Relaxed structures from a DFT study of interstitial H in amorphous In-Ga-Zn oxide (In:Ga:Zn = 1:3:6)

They can include metastable forms and reference structures, such as a clean host or a free molecule. Learned potentials proposed many of the starting structures, and made any amorphous part.

A periodic cell (Ga21HIn7O84Zn42, charge +1), relaxed in r2SCAN:
155
Lattice="12.4726 0 0 0 12.4726 0 0 0 12.4726" pbc="T T T"
O 6.961 8.536 0.05
O 5.638 11.413 0.134
Zn 1.894 1.976 0.188
Zn 5.991 3.877 0.156
O 2.697 5.839 0.19
Ga 10.253 6.147 0.24
Zn 9.601 11.797 0.347
O 8.071 0.628 0.436
Ga 2.459 9.271 0.379
Zn 12.031 8.82 0.569
Ga 8.765 9.032 0.687
O 11.652 10.792 0.704
O 3.492 0.77 0.836
O 10.904 2.619 0.858
O 4.486 3.461 1.266
O 7.495 3.568 1.43
Zn 11.941 0.814 1.559
In 8.989 2.135 1.58
Zn 2.973 4.598 1.601
Zn 6.848 12.1 1.556
O 1.405 3.287 1.681
In 11.951 4.311 1.788
O 10.122 5.392 1.879
Zn 6.453 7.732 1.898
O 9.216 10.388 1.926
Zn 2.274 11.626 1.916
Ga 4.367 1.863 2.07
O 8.368 7.855 2.095
O 1.87 9.593 2.078
O 10.19 0.411 2.26
O 11.447 8.66 2.399
Ga 11.03 10.473 2.432
O 0.989 0.404 2.643
O 5.967 1.118 2.56
O 6.038 6.002 2.619
O 4.873 8.456 2.756
O 6.688 10.726 2.824
Ga 6.955 4.504 2.883
O 0.432 6.021 2.978
Zn 9.197 6.515 3.158
O 3.392 5.104 3.416
Ga 5.089 10.129 3.41
O 3.617 11.217 3.416
Zn 8.192 9.756 3.528
In 1.2 2.233 3.561
Ga 12.061 7.524 3.629
O 3.41 1.958 3.679
O 11.576 3.347 3.672
Zn 4.612 6.727 3.715
Zn 2.348 8.889 3.719
O 8.485 1.912 3.862
Ga 6.63 1.807 4.144
O 8.348 4.942 4.145
O 11.224 11.059 4.104
Zn 1.926 5.963 4.216
In 9.836 0.162 4.343
O 6.042 3.564 4.256
Zn 9.627 3.369 4.52
Zn 4.077 3.662 4.491
O 10.667 6.687 4.535
Zn 3.857 0.253 4.564
Zn 11.697 4.979 4.819
O 3.088 7.513 4.782
O 8.018 8.314 4.767
O 0.616 8.482 4.876
O 8.421 11.284 5.196
O 5.539 10.009 5.284
O 5.712 0.801 5.389
Zn 12.105 10.073 5.476
O 1.139 2.251 5.588
O 5.731 6.883 5.742
In 7.127 5.317 5.835
O 0.788 5.524 5.801
Zn 9.593 7.72 5.758
Zn 6.669 11.626 5.826
Ga 6.567 8.559 5.906
O 10.526 0.993 6.043
O 10.553 3.96 6.139
O 3.579 4.159 6.247
Zn 11.792 2.454 6.388
O 3.219 12.186 6.367
Zn 1.409 0.523 6.505
Zn 3.94 7.153 6.549
O 10.571 9.21 6.474
Zn 1.031 7.44 6.605
Zn 4.174 10.518 6.731
Zn 8.996 10.388 6.808
O 0.398 11.282 6.78
Ga 1.956 4.606 6.936
O 8.651 6.435 7.002
Zn 4.739 0.773 7.217
O 6.71 3.982 7.247
O 7.566 9.103 7.391
Zn 9.856 5.013 7.517
O 2.497 6.393 7.537
O 4.409 8.804 7.477
Zn 11.258 12.39 7.494
Zn 4.876 3.744 7.593
O 5.717 11.596 7.622
O 0.075 1.347 7.838
O 0.38 8.623 7.996
Ga 11.125 9.319 8.294
Zn 1.269 10.576 8.325
O 4.243 2.071 8.384
Ga 8.207 7.68 8.416
O 10.116 11.048 8.352
O 1.355 3.955 8.523
H 7.245 3.962 8.693
O 9.855 8.18 9.071
O 10.376 4.859 9.274
Ga 4.213 8.71 9.293
Zn 2.78 5.685 9.386
Ga 5.966 11.524 9.44
In 1.18 1.922 9.473
O 4.326 4.41 9.506
O 2.557 9.605 9.527
Zn 12.282 4.691 9.646
O 7.046 7.064 9.614
O 7.329 4.091 9.697
O 1.248 12.137 9.662
Zn 5.842 5.559 9.828
Zn 0.966 8.318 9.913
O 7.482 12.398 9.911
O 4.11 7.049 9.996
Zn 9.227 11.616 10.038
Ga 4.304 2.637 10.124
O 1.008 6.278 10.127
O 5.55 9.805 10.087
O 11.927 9.742 10.181
O 4.447 12.344 10.236
Ga 9.033 4.269 10.395
O 12.163 2.955 10.498
Zn 2.844 11.342 10.482
Zn 10.182 8.983 10.772
O 2.693 2.239 10.896
O 10.557 0.127 11.141
Zn 7.624 1.463 11.107
O 9.23 2.596 11.127
In 0.03 11.553 11.345
O 5.638 2.076 11.418
Ga 11.033 1.968 11.519
Zn 7.385 6.845 11.528
O 8.901 5.649 11.621
O 8.995 10.25 11.632
O 5.856 5.651 11.893
Ga 4.752 0.44 11.966
Ga 1.107 6.302 11.981
Zn 4.254 6.738 11.962
Ga 5.625 9.697 11.952
O 1.096 8.194 12.089
O 2.069 10.981 12.246
O 0.278 0.984 12.259
O 10.272 7.991 12.446
O 4.115 8.694 12.359
O 12.011 5.516 12.454

A periodic cell (Ga21HIn7O84Zn42, charge +1), relaxed in HSE06:
155
Lattice="12.4726 0 0 0 12.4726 0 0 0 12.4726" pbc="T T T"
O 12.013 5.521 0.01
O 6.967 8.56 0.036
O 5.63 11.415 0.13
Zn 1.89 1.962 0.167
Zn 5.988 3.9 0.187
O 2.686 5.861 0.209
Ga 10.243 6.154 0.279
Zn 9.591 11.777 0.348
O 8.08 0.625 0.434
Ga 2.455 9.267 0.363
Zn 12.05 8.837 0.595
Ga 8.782 8.994 0.677
O 11.629 10.809 0.725
O 3.488 0.767 0.829
O 10.884 2.585 0.863
O 4.451 3.46 1.238
O 7.494 3.557 1.452
Zn 6.819 12.126 1.54
Zn 11.921 0.784 1.553
In 8.979 2.121 1.583
Zn 2.953 4.602 1.608
O 1.395 3.27 1.679
In 11.95 4.279 1.776
O 10.142 5.331 1.885
O 8.424 7.638 1.9
Zn 6.519 7.689 1.902
O 9.189 10.319 1.949
Zn 2.234 11.598 1.912
Ga 4.348 1.876 2.056
O 1.866 9.574 2.059
O 10.166 0.382 2.275
O 11.465 8.668 2.42
Ga 10.999 10.464 2.444
O 5.952 1.15 2.535
O 0.969 0.387 2.644
O 6.02 5.97 2.604
O 4.971 8.466 2.745
Ga 6.955 4.497 2.903
O 6.674 10.842 2.9
O 0.423 6.011 3.015
Zn 9.238 6.484 3.16
O 3.38 5.099 3.425
Ga 5.107 10.125 3.42
In 1.194 2.212 3.542
O 3.572 11.129 3.47
Ga 12.079 7.534 3.643
Zn 8.2 9.932 3.618
O 3.4 1.942 3.665
O 11.588 3.333 3.661
Zn 4.601 6.737 3.664
Zn 2.348 8.984 3.756
O 8.482 1.914 3.859
Ga 6.623 1.803 4.124
O 11.188 11.05 4.115
O 8.335 4.945 4.162
Zn 1.939 5.998 4.225
O 6.035 3.552 4.256
In 9.855 0.19 4.357
Zn 3.84 0.231 4.546
Zn 9.631 3.379 4.517
Zn 4.068 3.655 4.492
O 10.68 6.699 4.538
O 3.114 7.547 4.745
O 8.041 8.339 4.668
Zn 11.733 4.981 4.792
O 0.631 8.499 4.886
O 8.434 11.319 5.224
O 5.562 9.994 5.29
O 5.706 0.791 5.358
O 1.118 2.199 5.55
Zn 12.092 10.079 5.487
O 5.761 6.89 5.737
Zn 9.582 7.737 5.732
In 7.133 5.325 5.847
O 0.806 5.532 5.811
Ga 6.614 8.545 5.839
Zn 6.661 11.634 5.825
O 10.512 1.003 6.059
O 10.577 3.973 6.118
O 3.568 4.101 6.262
Zn 11.8 2.452 6.376
O 3.223 12.19 6.362
Zn 1.403 0.505 6.501
Zn 3.951 7.203 6.518
O 10.562 9.213 6.475
Zn 1.028 7.437 6.624
Zn 4.201 10.528 6.734
Zn 9 10.397 6.83
O 0.383 11.277 6.8
Ga 1.975 4.624 6.947
O 8.662 6.445 6.984
Zn 4.736 0.773 7.191
O 6.726 4.005 7.251
O 7.586 9.073 7.337
Zn 9.87 5.016 7.497
O 2.528 6.396 7.521
O 4.343 8.825 7.498
Zn 11.258 12.407 7.508
Zn 4.893 3.746 7.6
O 5.727 11.603 7.626
O 0.088 1.355 7.839
O 0.358 8.61 8.007
Ga 11.112 9.318 8.29
O 4.361 2.061 8.405
Ga 8.205 7.673 8.404
Zn 1.222 10.578 8.37
O 10.116 11.053 8.358
O 1.344 3.957 8.513
H 7.261 3.971 8.701
O 9.84 8.196 9.066
O 10.376 4.853 9.256
Ga 4.186 8.724 9.308
Zn 2.788 5.704 9.384
Ga 5.95 11.535 9.445
In 1.156 1.932 9.48
O 4.324 4.414 9.508
Zn 12.28 4.688 9.645
O 7.059 7.06 9.609
O 2.534 9.611 9.553
O 7.344 4.098 9.697
O 1.221 12.152 9.681
Zn 5.848 5.557 9.841
Zn 0.955 8.316 9.925
O 7.473 12.388 9.922
O 4.104 7.062 10.004
Zn 9.22 11.607 10.048
Ga 4.309 2.643 10.127
O 1.011 6.273 10.139
O 5.532 9.815 10.086
O 11.93 9.762 10.17
O 4.431 12.333 10.248
Ga 9.045 4.281 10.395
O 12.155 2.953 10.51
Zn 2.817 11.353 10.492
Zn 10.206 8.967 10.773
O 2.686 2.236 10.869
O 10.551 0.127 11.144
Zn 7.622 1.468 11.098
O 9.231 2.603 11.114
O 5.63 2.072 11.423
In 0.011 11.559 11.352
Ga 11.017 1.964 11.52
Zn 7.394 6.848 11.532
O 8.925 5.66 11.617
O 9.021 10.234 11.64
O 5.858 5.662 11.894
Ga 5.625 9.699 11.947
Ga 4.748 0.443 11.963
Ga 1.097 6.305 11.99
Zn 4.247 6.744 11.965
O 1.091 8.193 12.088
O 0.267 0.978 12.261
O 2.043 10.978 12.253
O 10.328 7.989 12.437
O 4.114 8.706 12.36

A periodic cell (Ga21In7O84Zn42), relaxed in r2SCAN:
154
Lattice="12.4726 0 0 0 12.4726 0 0 0 12.4726" pbc="T T T"
O 7.069 8.603 0.04
Zn 1.909 2.07 0.123
O 5.928 6.014 0.117
O 11.934 5.689 0.164
O 2.693 5.861 0.156
O 5.73 11.498 0.193
Ga 2.491 9.29 0.338
Zn 9.56 11.918 0.336
O 8.153 0.849 0.534
Ga 10.022 6.263 0.525
Zn 12.126 8.813 0.625
Ga 8.836 8.946 0.685
O 11.73 10.754 0.667
O 3.51 0.919 0.784
O 11.106 2.476 1.027
O 7.378 3.73 1.313
In 9.071 2.622 1.441
O 4.7 3.692 1.48
Zn 12.034 0.736 1.575
Zn 2.99 4.721 1.632
Zn 6.944 12.257 1.595
O 1.553 3.317 1.658
O 8.652 7.247 1.697
Zn 6.619 7.293 1.694
In 12.07 4.341 1.813
O 10.007 4.889 1.822
Zn 2.251 11.577 1.894
Ga 4.342 1.97 2.035
O 1.877 9.543 2.04
O 9.126 10.19 1.991
O 10.333 0.041 2.175
O 11.482 8.758 2.42
Ga 10.958 10.577 2.388
O 5.933 1.235 2.504
Ga 6.159 4.329 2.519
O 1.053 0.366 2.701
O 5.279 8.416 2.688
O 0.554 6.137 2.875
O 6.706 11.043 3.026
O 6.465 5.968 3.221
Zn 9.055 5.968 3.197
O 3.561 5.243 3.429
Ga 5.194 10.097 3.359
O 3.629 11.097 3.404
In 1.207 2.225 3.594
Ga 12.072 7.553 3.578
O 3.409 1.971 3.658
O 11.885 3.408 3.715
Zn 8.177 9.951 3.661
O 8.526 1.845 3.757
Zn 4.77 6.903 3.816
Zn 2.326 9.048 3.773
Ga 6.686 1.801 4.086
Zn 2.016 6.106 4.151
O 11.13 10.996 4.16
In 9.839 0.163 4.263
O 5.983 3.527 4.256
O 10.675 6.646 4.393
Zn 3.882 0.216 4.487
Zn 3.987 3.66 4.515
O 8.674 4.645 4.571
O 8.014 8.361 4.685
O 3.162 7.663 4.775
Zn 11.672 4.993 4.857
O 0.624 8.51 4.862
Zn 9.692 3.024 5.028
O 5.713 0.828 5.346
O 5.55 9.995 5.279
O 8.443 11.342 5.264
Zn 12.045 10.031 5.484
O 1.254 2.113 5.633
In 7.022 5.285 5.554
Zn 9.588 7.662 5.62
O 0.85 5.659 5.713
O 5.705 6.938 5.791
Zn 6.645 11.647 5.782
O 10.479 1.262 5.881
Ga 6.605 8.559 5.884
O 3.486 4.22 6.229
O 10.817 4.023 6.347
O 3.242 12.153 6.31
Zn 1.381 0.398 6.478
O 10.534 9.14 6.482
Zn 3.923 7.231 6.591
Zn 0.998 7.485 6.59
Zn 12.143 2.69 6.674
Zn 4.206 10.521 6.732
Zn 8.979 10.351 6.821
O 0.307 11.251 6.803
Ga 1.907 4.742 6.952
O 8.654 6.495 6.956
Zn 4.701 0.777 7.182
Zn 11.116 0.025 7.332
O 6.534 4.385 7.334
O 7.541 9.115 7.394
Zn 4.77 3.748 7.531
Zn 9.778 5.072 7.51
O 4.39 8.85 7.549
O 2.506 6.428 7.618
O 5.742 11.649 7.639
O 0.02 1.243 7.887
O 0.361 8.586 8.016
O 0.985 3.843 8.226
Ga 11.108 9.34 8.282
O 10.091 11.12 8.296
O 4.26 2.095 8.369
Ga 8.228 7.683 8.375
Zn 1.165 10.621 8.408
Zn 6.352 5.147 9.135
O 9.813 8.268 9.11
O 10.262 4.756 9.282
Ga 4.226 8.823 9.364
In 1.127 1.912 9.481
O 4.428 4.49 9.54
Zn 2.93 5.81 9.482
O 7.046 6.91 9.497
O 2.54 9.679 9.548
Ga 6.012 11.613 9.462
Zn 12.202 4.701 9.597
O 1.277 12.183 9.703
Zn 1.005 8.296 9.901
O 7.506 0.058 9.972
Zn 9.248 11.677 10.038
Ga 4.316 2.699 10.112
O 1.025 6.183 10.134
O 4.047 7.22 10.139
O 11.956 9.82 10.093
O 5.614 9.885 10.135
O 4.47 12.388 10.263
O 7.24 3.945 10.406
Zn 2.868 11.394 10.51
O 12.219 3.025 10.582
Ga 9.05 4.337 10.594
O 2.659 2.386 10.817
Zn 10.237 9.065 10.801
O 10.594 0.205 11.124
Zn 7.648 1.633 11.167
In 0.027 11.559 11.348
Zn 7.263 6.866 11.402
O 5.571 2.127 11.45
O 9.36 2.732 11.474
Ga 11.147 1.981 11.618
O 8.918 5.848 11.615
O 9.059 10.364 11.653
Ga 4.807 0.478 11.989
Ga 1.053 6.3 12.001
Zn 4.281 6.828 12.017
O 1.145 8.214 12.011
Ga 5.72 9.771 12.018
O 0.36 0.979 12.246
Zn 6.305 4.08 12.173
O 2.124 11.033 12.286
O 10.387 8.064 12.429
O 4.192 8.809 12.43

A periodic cell (Ga21In7O84Zn42), relaxed in HSE06:
154
Lattice="12.4726 0 0 0 12.4726 0 0 0 12.4726" pbc="T T T"
O 7.087 8.616 0.028
Zn 1.92 2.05 0.1
O 5.934 6.026 0.078
O 11.954 5.7 0.174
O 2.699 5.886 0.171
O 5.763 11.513 0.179
Ga 2.504 9.294 0.331
Zn 9.566 11.942 0.351
O 8.17 0.894 0.516
Ga 10.05 6.279 0.508
Zn 12.146 8.85 0.667
Ga 8.847 8.953 0.687
O 11.729 10.79 0.699
O 3.539 0.93 0.771
O 11.127 2.484 1.01
In 9.102 2.741 1.24
O 7.371 3.745 1.306
O 4.706 3.695 1.49
Zn 12.006 0.721 1.586
O 1.569 3.315 1.623
Zn 2.996 4.721 1.626
Zn 6.952 12.298 1.596
O 8.658 7.242 1.671
Zn 6.618 7.292 1.678
In 12.096 4.35 1.8
O 10.02 4.886 1.788
Zn 2.209 11.547 1.895
Ga 4.354 1.972 2.029
O 1.876 9.526 2.028
O 9.117 10.187 1.999
O 10.309 0.045 2.221
O 11.478 8.78 2.449
Ga 10.934 10.59 2.415
O 5.949 1.264 2.512
Ga 6.162 4.318 2.529
O 1.049 0.365 2.687
O 5.288 8.435 2.678
O 0.547 6.159 2.876
O 6.696 11.069 3.029
O 6.417 5.972 3.189
Zn 9.071 5.985 3.169
O 3.527 5.241 3.432
Ga 5.2 10.104 3.364
O 3.606 11.055 3.433
In 1.237 2.22 3.544
O 3.415 1.96 3.642
Ga 12.07 7.561 3.59
O 11.967 3.427 3.678
Zn 8.163 9.97 3.67
Zn 4.744 6.914 3.784
Zn 2.323 9.086 3.787
O 8.465 1.793 3.986
Ga 6.636 1.793 4.129
Zn 1.994 6.114 4.163
O 11.121 11.004 4.183
In 9.827 0.158 4.31
O 5.967 3.532 4.263
O 10.678 6.638 4.387
Zn 3.842 0.198 4.493
Zn 3.974 3.667 4.5
O 8.611 4.704 4.543
O 8.02 8.361 4.676
Zn 11.666 4.969 4.838
O 3.155 7.668 4.756
O 0.623 8.511 4.875
Zn 9.507 3.049 5.076
O 5.563 9.99 5.28
O 8.438 11.323 5.289
O 5.66 0.803 5.352
Zn 12.032 10.028 5.504
O 1.217 2.044 5.568
In 6.988 5.311 5.553
Zn 9.584 7.65 5.616
O 0.823 5.635 5.73
O 5.704 6.953 5.78
Zn 6.643 11.655 5.784
O 10.486 1.188 5.95
Ga 6.622 8.558 5.872
O 3.449 4.135 6.229
O 10.757 3.964 6.283
O 3.23 12.137 6.324
Zn 12.004 2.499 6.449
Zn 1.38 0.373 6.489
O 10.528 9.123 6.495
Zn 3.918 7.268 6.572
Zn 0.989 7.471 6.603
Zn 4.23 10.521 6.735
Zn 8.978 10.334 6.842
O 0.3 11.229 6.839
Ga 1.897 4.723 6.947
O 8.681 6.483 6.966
Zn 4.688 0.758 7.184
O 6.526 4.391 7.313
O 7.545 9.084 7.393
Zn 11.15 12.456 7.413
Zn 4.759 3.752 7.528
Zn 9.804 5.048 7.495
O 2.515 6.419 7.577
O 4.364 8.858 7.565
O 5.75 11.642 7.646
O 0.045 1.272 7.865
O 0.34 8.561 8.035
Ga 11.099 9.312 8.29
O 10.087 11.086 8.327
O 4.34 2.086 8.379
O 1.137 3.903 8.355
Ga 8.241 7.663 8.375
Zn 1.13 10.618 8.462
Zn 6.367 5.117 9.131
O 9.807 8.265 9.134
O 10.296 4.76 9.265
In 1.141 1.954 9.441
Zn 2.914 5.796 9.448
Ga 4.211 8.832 9.375
O 4.442 4.487 9.539
O 7.073 6.875 9.494
Ga 6.01 11.611 9.464
Zn 12.239 4.706 9.611
O 2.535 9.693 9.569
O 1.255 12.207 9.718
Zn 1.01 8.296 9.914
O 7.507 0.059 9.961
Ga 4.319 2.699 10.104
O 4.009 7.224 10.125
O 11.972 9.836 10.1
O 5.612 9.886 10.137
Zn 9.244 11.673 10.057
O 1.026 6.216 10.156
O 4.477 12.377 10.272
O 7.281 3.917 10.404
Zn 2.85 11.423 10.512
O 12.241 3.018 10.578
Ga 9.079 4.355 10.566
O 2.671 2.353 10.795
Zn 10.261 9.074 10.815
O 10.601 0.212 11.128
Zn 7.639 1.655 11.124
O 5.573 2.138 11.442
Zn 7.291 6.875 11.397
In 0.027 11.565 11.362
O 9.403 2.757 11.459
Ga 11.194 1.967 11.61
O 8.95 5.849 11.603
O 9.082 10.373 11.669
Ga 4.825 0.484 11.982
Ga 1.067 6.327 12.014
Zn 4.28 6.836 11.993
O 1.143 8.231 12.032
Ga 5.734 9.781 12.017
Zn 6.294 4.096 12.163
O 0.358 0.968 12.265
O 2.124 11.034 12.293
O 10.41 8.081 12.446
O 4.204 8.824 12.42

A periodic cell (Ga21HIn7O84Zn42, charge +1), relaxed in r2SCAN:
155
Lattice="12.4726 0 0 0 12.4726 0 0 0 12.4726" pbc="T T T"
O 10.382 8.068 0.012
Zn 1.873 2.104 0.08
O 2.792 5.79 0.096
O 5.945 6.057 0.139
O 5.611 11.449 0.188
Ga 10.311 6.233 0.261
Ga 2.481 9.336 0.321
Zn 9.533 11.847 0.329
O 8.045 0.694 0.475
Ga 8.789 9.001 0.596
Zn 12.142 8.853 0.726
O 3.456 0.964 0.78
O 11.707 10.799 0.754
O 10.937 2.629 0.986
O 7.513 3.737 1.37
In 8.951 2.266 1.548
O 4.816 3.721 1.471
Zn 11.957 0.883 1.623
O 1.52 3.382 1.649
Zn 3.065 4.705 1.622
Zn 6.446 7.359 1.643
Zn 6.85 12.13 1.591
In 12.031 4.4 1.807
O 9.147 10.363 1.835
O 10.21 5.438 1.872
Zn 2.177 11.632 1.89
Ga 4.373 2.003 1.989
O 8.348 7.766 2.029
O 1.849 9.61 2.023
O 10.232 0.253 2.206
Ga 10.929 10.627 2.442
O 5.907 1.165 2.496
O 11.401 8.814 2.488
Ga 6.289 4.359 2.572
O 0.989 0.419 2.711
O 5.162 8.483 2.682
O 0.571 6.236 2.783
O 6.788 10.927 3.059
Zn 9.071 6.292 3.154
Zn 8.053 9.438 3.2
O 6.393 6.034 3.252
O 3.562 5.221 3.439
Ga 5.181 10.141 3.414
O 3.604 11.109 3.443
O 3.397 2.028 3.59
In 1.198 2.297 3.555
Ga 12.091 7.602 3.585
O 8.456 1.873 3.714
O 11.75 3.457 3.691
Zn 4.739 6.938 3.815
Zn 2.339 9.111 3.758
Ga 6.629 1.8 4.078
Zn 2.013 6.128 4.051
O 11.121 11.111 4.19
In 9.691 0.151 4.258
O 6.005 3.538 4.261
Zn 3.857 0.295 4.426
O 8.629 4.827 4.386
Zn 4.028 3.677 4.527
O 10.744 6.73 4.485
Zn 9.733 3.286 4.723
O 3.143 7.672 4.732
O 8.135 8.449 4.79
Zn 11.673 5.052 4.876
O 0.643 8.56 4.877
O 5.67 0.832 5.317
O 5.574 10.041 5.33
Zn 12.076 10.124 5.501
O 1.122 2.144 5.573
In 7.082 5.459 5.552
O 0.929 5.552 5.627
O 10.412 1.549 5.678
Zn 9.704 7.751 5.717
O 8.507 11.788 5.726
O 5.734 7.12 5.873
Ga 6.728 8.684 5.925
Zn 6.663 11.708 5.867
O 3.463 3.795 6.312
O 10.761 4.105 6.331
O 3.221 12.31 6.256
Zn 1.349 0.43 6.419
H 9.852 1.33 6.437
Zn 1.01 7.344 6.509
Zn 3.923 7.334 6.549
O 10.616 9.247 6.543
Zn 12.024 2.692 6.632
Zn 4.2 10.652 6.631
Ga 1.953 4.612 6.893
O 8.671 6.566 6.941
Zn 9.118 10.496 6.948
O 0.644 11.076 6.889
Zn 4.637 0.874 7.131
O 6.569 4.583 7.326
Zn 4.91 3.736 7.528
Zn 9.756 5.119 7.547
O 2.592 6.313 7.485
O 3.699 9.053 7.532
O 7.618 9.227 7.465
O 5.629 11.656 7.619
O 0.025 1.248 7.806
Zn 1.778 9.865 7.854
O 0.41 8.385 8.012
O 0.947 3.882 8.226
Ga 11.208 9.242 8.341
Ga 8.259 7.727 8.389
Zn 11.988 11.983 8.382
O 4.872 2.063 8.486
O 10.29 11.051 8.492
O 9.902 8.145 9.109
Zn 6.246 5.281 9.157
O 10.21 4.785 9.316
In 1.076 2.026 9.444
Zn 2.91 5.805 9.388
Ga 4.126 8.861 9.391
Ga 5.907 11.655 9.421
O 4.372 4.484 9.495
O 7.068 6.989 9.508
Zn 12.157 4.756 9.636
O 2.449 9.64 9.718
O 1.008 12.299 9.744
O 7.452 12.461 9.944
O 4.141 7.177 9.986
Zn 0.93 8.295 10.022
O 5.55 9.891 10.042
Ga 4.378 2.712 10.123
O 1.068 6.215 10.109
Zn 9.201 11.651 10.056
O 11.985 9.715 10.177
O 4.341 12.349 10.254
Zn 2.654 11.472 10.381
O 7.117 4.096 10.461
O 12.139 3.037 10.558
Ga 8.954 4.309 10.58
O 2.676 2.358 10.753
Zn 10.254 9.003 10.788
Zn 7.567 1.55 11.142
O 10.557 0.182 11.168
O 9.244 2.636 11.312
Zn 7.291 6.857 11.4
O 5.566 2.067 11.493
In 12.465 11.583 11.463
Ga 11.05 2.011 11.604
O 8.938 5.824 11.648
O 9.057 10.296 11.577
Zn 4.315 6.806 11.896
Ga 5.662 9.762 11.925
Ga 4.706 0.441 11.971
Ga 1.165 6.269 11.978
O 1.13 8.168 12.129
O 0.273 1.061 12.317
Zn 6.333 4.078 12.273
O 4.136 8.781 12.316
O 2.073 11.077 12.261
O 12.043 5.523 12.417
O 7.029 8.63 12.408

A periodic cell (Ga21HIn7O84Zn42, charge +1), relaxed in HSE06:
155
Lattice="12.4726 0 0 0 12.4726 0 0 0 12.4726" pbc="T T T"
O 10.38 8.068 0.015
Zn 1.87 2.096 0.075
O 2.789 5.805 0.109
O 5.951 6.063 0.128
O 5.615 11.457 0.161
Ga 10.318 6.236 0.268
Ga 2.481 9.34 0.316
Zn 9.53 11.848 0.339
O 8.044 0.698 0.475
Ga 8.79 9.005 0.595
Zn 12.139 8.863 0.722
O 3.47 0.979 0.762
O 11.716 10.815 0.771
O 10.908 2.637 0.978
O 7.51 3.713 1.383
O 4.811 3.715 1.482
Zn 11.933 0.883 1.62
In 8.943 2.245 1.562
Zn 3.058 4.699 1.622
Zn 6.451 7.349 1.641
Zn 6.829 12.131 1.579
O 1.51 3.378 1.65
In 12.023 4.395 1.808
O 9.158 10.357 1.839
O 10.219 5.446 1.877
Zn 2.121 11.609 1.887
Ga 4.372 1.998 1.988
O 8.346 7.769 2.02
O 1.861 9.605 2.018
O 10.206 0.276 2.218
Ga 10.93 10.606 2.448
O 5.901 1.158 2.501
O 11.418 8.809 2.49
Ga 6.281 4.347 2.573
O 0.975 0.426 2.699
O 5.173 8.476 2.687
O 0.563 6.222 2.811
O 6.778 10.911 3.037
O 6.385 6.019 3.243
Zn 9.076 6.292 3.158
Zn 8.044 9.429 3.192
O 3.548 5.218 3.438
Ga 5.186 10.126 3.424
In 1.2 2.291 3.539
O 3.598 11.068 3.484
O 3.394 2.011 3.584
Ga 12.096 7.599 3.594
O 8.451 1.87 3.724
O 11.759 3.45 3.678
Zn 4.731 6.927 3.8
Zn 2.35 9.143 3.772
Ga 6.624 1.797 4.075
Zn 2.013 6.133 4.069
O 11.13 11.122 4.179
In 9.695 0.147 4.258
O 5.996 3.525 4.254
Zn 3.856 0.28 4.432
O 8.615 4.841 4.406
Zn 4.02 3.67 4.516
O 10.75 6.733 4.494
Zn 9.703 3.285 4.733
O 3.146 7.678 4.726
O 8.143 8.443 4.785
Zn 11.683 5.046 4.861
O 0.647 8.567 4.875
O 5.682 0.82 5.311
O 5.601 10.033 5.333
O 1.107 2.113 5.54
Zn 12.072 10.129 5.505
In 7.078 5.464 5.564
O 0.92 5.56 5.643
O 10.376 1.53 5.697
Zn 9.705 7.749 5.724
O 8.521 11.771 5.712
O 5.745 7.117 5.877
Ga 6.745 8.671 5.92
Zn 6.679 11.707 5.867
O 3.447 3.818 6.295
O 10.764 4.086 6.308
O 3.235 12.302 6.266
Zn 1.369 0.426 6.424
H 9.81 1.301 6.441
Zn 1.001 7.35 6.514
Zn 3.923 7.358 6.539
O 10.621 9.247 6.549
Zn 12.002 2.641 6.583
Zn 4.235 10.652 6.633
Ga 1.95 4.63 6.901
O 0.641 11.08 6.894
O 8.683 6.557 6.951
Zn 9.124 10.493 6.956
Zn 4.668 0.863 7.129
O 6.553 4.57 7.309
Zn 4.878 3.748 7.528
Zn 9.771 5.098 7.533
O 2.597 6.327 7.48
O 3.692 9.07 7.538
O 7.631 9.211 7.457
O 5.655 11.656 7.624
O 0.053 1.26 7.807
Zn 1.77 9.865 7.861
O 0.403 8.393 8.018
O 0.985 3.901 8.255
Ga 11.207 9.25 8.347
Ga 8.268 7.719 8.39
Zn 11.998 11.997 8.382
O 4.824 2.074 8.472
O 10.299 11.058 8.493
Zn 6.27 5.262 9.145
O 9.9 8.162 9.111
O 10.219 4.8 9.309
In 1.073 2.044 9.445
Zn 2.911 5.818 9.383
Ga 4.117 8.871 9.394
Ga 5.909 11.651 9.428
O 4.378 4.491 9.492
O 7.081 6.976 9.503
Zn 12.167 4.756 9.636
O 2.448 9.654 9.72
O 0.992 12.318 9.764
O 7.454 12.458 9.938
O 4.125 7.195 9.996
Zn 0.928 8.307 10.029
O 5.544 9.893 10.041
Ga 4.369 2.72 10.114
O 1.068 6.229 10.123
Zn 9.207 11.655 10.062
O 11.983 9.726 10.182
O 4.34 12.341 10.25
Zn 2.639 11.485 10.389
O 7.139 4.102 10.462
O 12.137 3.034 10.559
Ga 8.973 4.312 10.572
O 2.671 2.36 10.743
Zn 10.259 9.008 10.793
Zn 7.574 1.552 11.129
O 10.557 0.183 11.181
O 9.253 2.63 11.268
Zn 7.307 6.853 11.395
O 5.564 2.071 11.469
In 12.455 11.597 11.471
Ga 11.044 2.015 11.603
O 9.066 10.299 11.583
O 8.956 5.816 11.652
Zn 4.312 6.814 11.901
Ga 5.666 9.762 11.921
Ga 4.711 0.452 11.954
Ga 1.168 6.278 11.983
O 1.131 8.174 12.135
O 0.26 1.068 12.324
Zn 6.36 4.092 12.273
O 4.139 8.795 12.324
O 2.056 11.075 12.263
O 12.053 5.535 12.442
O 7.039 8.637 12.395
